Relaxed structures: Fm-3m Au(111) on Pbca ZnSb(010)

14 cells of Au(111) on 2 of ZnSb(010), with [2-1-1] along [10-1]; the film is strained by +1.3% and −3.4% in the plane and +1.4% along its normal. The learned potential PET-MAD placed the film on the substrate, for up to three pairs of terminations. DFT then relaxed up to 6 Å on each side of the interface, with the rest of the substrate held and the rest of the film rigid, and the same atoms of each slab alone.

The interface (Au70Sb48Zn48), relaxed in r2SCAN+rVV10:
166
Lattice="6.194 8.0971 0 -6.194 8.0971 0 0 0 46.08" pbc="T T F"
Sb -2.239 3.196 6.575
Sb -5.336 8.953 6.577
Sb 0.858 8.953 6.577
Sb -2.239 11.293 6.575
Zn -0.556 4.98 7.534
Zn -3.65 7.169 7.539
Zn 2.544 7.169 7.539
Zn -0.556 13.077 7.534
Sb 2.131 4.704 8.151
Sb -0.962 7.444 8.152
Sb 5.233 7.444 8.152
Sb 2.131 12.801 8.151
Zn 0.086 2.669 8.33
Zn -3.01 9.478 8.327
Zn 3.184 9.478 8.327
Zn 0.086 10.766 8.33
Zn -2.898 5.067 10.516
Zn 3.297 5.067 10.516
Zn 0.201 7.082 10.52
Zn 0.201 15.179 10.52
Sb -0.919 3.166 10.734
Sb -4.015 8.983 10.731
Sb 2.179 8.983 10.731
Sb -0.919 11.263 10.734
Sb 0.881 4.934 11.98
Sb -2.216 7.211 11.98
Sb 3.978 7.211 11.98
Sb 0.881 13.031 11.98
Zn -0.241 1.024 12.148
Zn -0.241 9.121 12.148
Zn -3.338 11.122 12.148
Zn 2.856 11.122 12.148
Zn -0.241 5.072 14.378
Zn -3.338 7.073 14.378
Zn 2.856 7.073 14.378
Zn -0.241 13.169 14.378
Sb -2.216 3.163 14.547
Sb -5.313 8.983 14.547
Sb 0.881 8.983 14.547
Sb -2.216 11.26 14.547
Sb 2.216 4.934 15.825
Sb -0.881 7.211 15.825
Sb 5.313 7.211 15.825
Sb 2.216 13.031 15.825
Zn 0.241 3.025 15.994
Zn -2.856 9.121 15.994
Zn 3.338 9.121 15.994
Zn 0.241 11.122 15.994
Zn -2.856 5.072 18.224
Zn 3.338 5.072 18.224
Zn 0.241 7.073 18.224
Zn 0.241 15.17 18.224
Sb -0.881 3.163 18.393
Sb -3.978 8.983 18.393
Sb 2.216 8.983 18.393
Sb -0.881 11.26 18.393
Sb 0.881 4.934 19.671
Sb -2.216 7.211 19.671
Sb 3.978 7.211 19.671
Sb 0.881 13.031 19.671
Zn -0.241 1.024 19.84
Zn -0.241 9.121 19.84
Zn -3.338 11.122 19.84
Zn 2.856 11.122 19.84
Zn -0.241 5.072 22.07
Zn -3.338 7.073 22.07
Zn 2.856 7.073 22.07
Zn -0.241 13.169 22.07
Sb -2.216 3.163 22.238
Sb -5.313 8.983 22.238
Sb 0.881 8.983 22.238
Sb -2.216 11.26 22.238
Sb 2.216 4.933 23.523
Sb -0.906 7.216 23.5
Sb 5.324 7.215 23.534
Sb 2.2 13.025 23.516
Zn 3.349 9.114 23.649
Zn 0.255 3.026 23.653
Zn -2.87 9.139 23.714
Zn 0.227 11.113 23.7
Zn 0.121 7.215 25.931
Sb -0.906 3.225 26.023
Zn -2.948 4.929 25.957
Zn 3.266 4.895 25.959
Sb 2.193 8.922 26.028
Zn 0.23 15.376 25.978
Sb -3.955 9.014 26.134
Sb -0.877 11.253 26.117
Sb 4.038 7.127 27.204
Sb 0.898 5.003 27.313
Sb 0.923 13.094 27.324
Sb -2.203 7.133 27.361
Zn -0.408 1.237 27.657
Zn -0.18 9.231 27.694
Zn 2.841 10.874 27.655
Zn -3.388 11.077 27.714
Au 1.687 9.117 29.649
Au 0.776 3.26 29.65
Au 4.335 10.231 29.737
Au -1.386 5.031 29.786
Au 1.256 6.157 29.824
Au -3.568 6.815 29.785
Au 3.867 7.318 29.848
Au -0.916 7.941 29.842
Au -0.518 10.825 29.78
Au 2.163 12 29.842
Au -2.68 12.53 29.83
Au -0.044 13.743 29.801
Au -5.779 8.537 29.91
Au -3.151 9.701 29.877
Au -0.792 3.456 32.221
Au -3.007 5.184 32.24
Au -0.366 6.35 32.247
Au -5.21 6.936 32.218
Au 2.281 7.509 32.198
Au 0.09 9.236 32.241
Au 2.741 10.382 32.233
Au -1.671 13.877 32.224
Au 1.85 4.612 32.252
Au -2.579 8.1 32.252
Au 4.931 8.666 32.257
Au -4.777 9.852 32.283
Au -2.098 10.994 32.285
Au 0.533 12.123 32.253
Au -0.224 1.867 34.641
Au -2.436 3.602 34.641
Au 0.219 4.759 34.641
Au 2.873 5.916 34.641
Au -1.994 6.494 34.641
Au 0.661 7.651 34.641
Au -4.206 8.229 34.641
Au 3.316 8.808 34.641
Au -1.551 9.386 34.641
Au 1.103 10.543 34.641
Au -3.763 11.121 34.641
Au -1.109 12.278 34.641
Au 1.546 13.435 34.641
Au -0.666 15.17 34.641
Au 0.801 3.208 37.047
Au -1.411 4.943 37.047
Au 1.244 6.1 37.047
Au -3.623 6.678 37.047
Au 3.898 7.256 37.047
Au -0.969 7.835 37.047
Au -5.835 8.413 37.047
Au 1.686 8.992 37.047
Au -3.181 9.57 37.047
Au 4.341 10.148 37.047
Au -0.526 10.727 37.047
Au 2.128 11.883 37.047
Au -2.738 12.462 37.047
Au -0.084 13.618 37.047
Au -0.83 3.397 39.517
Au 1.825 4.553 39.517
Au -3.042 5.132 39.517
Au -0.388 6.288 39.517
Au 2.267 7.445 39.517
Au -2.6 8.024 39.517
Au 4.922 8.602 39.517
Au 0.055 9.18 39.517
Au -4.812 9.759 39.517
Au 2.709 10.337 39.517
Au -2.157 10.915 39.517
Au 0.497 12.072 39.517
Au -1.715 13.807 39.517
Au 0.94 14.964 39.517

The strained slab of Fm-3m Au(111) alone (Au70), relaxed in r2SCAN+rVV10:
70
Lattice="6.194 8.0971 0 -6.194 8.0971 0 0 0 23.04" pbc="T T F"
Au 0.823 3.341 6.714
Au -1.389 5.075 6.713
Au 1.266 6.232 6.713
Au -3.602 6.81 6.713
Au 3.92 7.388 6.714
Au -0.946 7.966 6.713
Au -5.814 8.545 6.714
Au 1.708 9.124 6.713
Au -3.159 9.701 6.714
Au 4.363 10.281 6.714
Au -0.504 10.858 6.713
Au 2.15 12.015 6.713
Au -2.716 12.593 6.713
Au -0.062 13.749 6.713
Au -0.811 3.51 9.145
Au 1.844 4.668 9.145
Au -3.024 5.244 9.144
Au -0.369 6.401 9.144
Au -5.236 6.98 9.145
Au 2.285 7.559 9.145
Au -2.582 8.136 9.145
Au 4.94 8.716 9.145
Au 0.073 9.293 9.144
Au -4.793 9.873 9.145
Au 2.727 10.45 9.144
Au -2.139 11.029 9.145
Au 0.515 12.185 9.145
Au -1.696 13.921 9.145
Au -0.237 1.932 11.525
Au -2.449 3.667 11.525
Au 0.206 4.824 11.525
Au 2.86 5.981 11.525
Au -2.006 6.559 11.525
Au 0.648 7.716 11.525
Au -4.218 8.294 11.525
Au 3.303 8.873 11.525
Au -1.564 9.451 11.525
Au 1.091 10.608 11.525
Au -3.776 11.186 11.525
Au -1.121 12.343 11.525
Au 1.533 13.5 11.525
Au -0.679 15.235 11.525
Au 0.788 3.273 13.931
Au -1.424 5.008 13.931
Au 1.231 6.165 13.931
Au -3.636 6.743 13.931
Au 3.885 7.321 13.931
Au -0.981 7.9 13.931
Au -5.848 8.478 13.931
Au 1.673 9.056 13.931
Au -3.194 9.635 13.931
Au 4.328 10.213 13.931
Au -0.539 10.791 13.931
Au 2.116 11.948 13.931
Au -2.751 12.527 13.931
Au -0.097 13.683 13.931
Au -0.843 3.462 16.402
Au 1.812 4.618 16.402
Au -3.055 5.197 16.402
Au -0.4 6.353 16.402
Au -5.267 6.932 16.402
Au 2.254 7.51 16.402
Au -2.612 8.088 16.402
Au 4.909 8.667 16.402
Au 0.042 9.245 16.402
Au -4.825 9.824 16.402
Au 2.697 10.402 16.402
Au -2.17 10.98 16.402
Au 0.484 12.137 16.402
Au -1.728 13.872 16.402
